Relaxed structures from a DFT study of these cases:
- an inhibitor layer of dichlorodimethylsilane (bound by SiMe2Cl2 → SiC2H6Cl* + Cl*) on bare TiN(100)
- a full inhibitor layer of dichlorodimethylsilane (bound by SiMe2Cl2 → SiC2H6Cl* + Cl*) on bare TiN(100)

They can include metastable forms and reference structures, such as a clean host or a free molecule. Learned potentials proposed many of the starting structures, and made any amorphous part.

A slab (C4Cl4H12N80Si2Ti80), relaxed in r2SCAN+rVV10 with the first 80 atoms held:
182
Lattice="13.3585 0 0 0 13.3585 0 0 0 22.5" pbc="T T F"
N 0 0 6
N 6.679 0 6
Ti 4.676 0.668 6
Ti 11.355 0.668 6
N 2.672 1.336 6
N 9.351 1.336 6
Ti 0.668 2.004 6
Ti 7.347 2.004 6
N 5.343 2.672 6
N 12.023 2.672 6
Ti 3.34 3.34 6
Ti 10.019 3.34 6
N 1.336 4.008 6
N 8.015 4.008 6
Ti 6.011 4.676 6
Ti 12.691 4.676 6
N 4.008 5.343 6
N 10.687 5.343 6
Ti 2.004 6.011 6
Ti 8.683 6.011 6
N 0 6.679 6
N 6.679 6.679 6
Ti 4.676 7.347 6
Ti 11.355 7.347 6
N 2.672 8.015 6
N 9.351 8.015 6
Ti 0.668 8.683 6
Ti 7.347 8.683 6
N 5.343 9.351 6
N 12.023 9.351 6
Ti 3.34 10.019 6
Ti 10.019 10.019 6
N 1.336 10.687 6
N 8.015 10.687 6
Ti 6.011 11.355 6
Ti 12.691 11.355 6
N 4.008 12.023 6
N 10.687 12.023 6
Ti 2.004 12.691 6
Ti 8.683 12.691 6
Ti 0 0 8.112
Ti 6.679 0 8.112
N 4.676 0.668 8.112
N 11.355 0.668 8.112
Ti 2.672 1.336 8.112
Ti 9.351 1.336 8.112
N 0.668 2.004 8.112
N 7.347 2.004 8.112
Ti 5.343 2.672 8.112
Ti 12.023 2.672 8.112
N 3.34 3.34 8.112
N 10.019 3.34 8.112
Ti 1.336 4.008 8.112
Ti 8.015 4.008 8.112
N 6.011 4.676 8.112
N 12.691 4.676 8.112
Ti 4.008 5.343 8.112
Ti 10.687 5.343 8.112
N 2.004 6.011 8.112
N 8.683 6.011 8.112
Ti 0 6.679 8.112
Ti 6.679 6.679 8.112
N 4.676 7.347 8.112
N 11.355 7.347 8.112
Ti 2.672 8.015 8.112
Ti 9.351 8.015 8.112
N 0.668 8.683 8.112
N 7.347 8.683 8.112
Ti 5.343 9.351 8.112
Ti 12.023 9.351 8.112
N 3.34 10.019 8.112
N 10.019 10.019 8.112
Ti 1.336 10.687 8.112
Ti 8.015 10.687 8.112
N 6.011 11.355 8.112
N 12.691 11.355 8.112
Ti 4.008 12.023 8.112
Ti 10.687 12.023 8.112
N 2.004 12.691 8.112
N 8.683 12.691 8.112
N 0.004 0 10.24
Ti 4.671 0.655 10.225
Ti 11.346 0.676 10.223
N 2.667 1.342 10.241
N 9.346 1.33 10.243
Ti 0.648 2.016 10.224
Ti 7.342 2.004 10.239
N 5.336 2.671 10.237
Ti 3.345 3.347 10.186
Ti 10.043 3.324 10.211
N 1.339 4.003 10.247
N 8.017 4.01 10.235
Ti 5.986 4.679 10.227
Ti 12.689 4.656 10.219
N 4.003 5.34 10.245
N 10.687 5.342 10.236
Ti 2.016 5.999 10.233
Ti 8.683 6.008 10.205
N 0.001 6.676 10.239
N 6.679 6.683 10.237
Ti 4.664 7.332 10.227
Ti 11.353 7.348 10.211
N 2.672 8.023 10.237
N 9.352 8.012 10.237
Ti 0.673 8.686 10.21
Ti 7.356 8.694 10.226
N 5.344 9.348 10.238
N 12.027 9.348 10.236
Ti 3.349 10.041 10.206
Ti 10.02 10.028 10.232
N 1.334 10.689 10.238
N 8.013 10.693 10.243
Ti 5.996 11.366 10.218
Ti 12.671 11.359 10.228
N 10.685 12.028 10.242
Ti 2.028 12.685 10.212
Ti 8.696 12.68 10.185
N 6.689 13.355 10.24
N 12.023 2.668 10.264
N 4.009 12.022 10.261
Ti 6.593 0.012 12.226
Ti 13.349 0.024 12.228
Ti 2.652 1.237 12.227
Ti 9.366 1.428 12.242
Ti 5.439 2.661 12.242
Ti 1.239 4.026 12.241
Ti 8.007 4.036 12.22
Ti 10.699 5.322 12.233
Ti 0.001 6.697 12.224
Ti 6.699 6.691 12.23
Ti 2.652 8.031 12.225
Ti 9.368 7.998 12.226
Ti 5.324 9.343 12.229
Ti 12.027 9.329 12.228
Ti 7.986 10.59 12.246
Ti 1.332 10.706 12.233
N 4.677 0.678 12.34
N 11.346 0.658 12.328
N 9.997 3.35 12.336
Ti 4.037 5.458 12.294
N 3.331 10.007 12.339
N 6.022 11.346 12.335
Ti 10.8 11.983 12.287
N 1.99 12.693 12.346
N 0.683 1.999 12.356
N 7.355 2.004 12.39
Ti 12.024 2.647 12.439
N 6.019 4.685 12.373
N 12.695 4.69 12.351
N 1.991 6.016 12.366
N 8.691 6.011 12.375
N 11.358 7.343 12.377
N 4.673 7.366 12.379
N 0.668 8.683 12.378
N 7.351 8.676 12.394
N 10.02 10.005 12.37
N 12.709 11.348 12.371
Ti 4.021 11.995 12.43
N 3.333 3.324 12.743
N 8.667 12.688 12.751
Si 3.522 3.35 14.456
Si 8.769 12.571 14.468
H 5.987 2.729 14.585
H 7.915 10.213 14.727
Cl 11.887 2.675 14.816
Cl 4.031 12.073 14.828
Cl 10.776 12.008 14.946
H 9.256 1.585 15.05
Cl 3.907 5.391 14.981
H 4.904 1.382 15.053
C 5.043 2.467 15.082
H 6.668 11.416 15.126
H 1.112 3.331 15.163
C 7.738 11.196 15.186
H 7.531 1.195 15.274
H 1.866 1.753 15.307
C 8.548 0.813 15.377
C 2.045 2.827 15.433
H 5.183 2.769 16.125
H 8.009 11.076 16.24
H 8.749 0.649 16.44
H 2.228 3.008 16.495
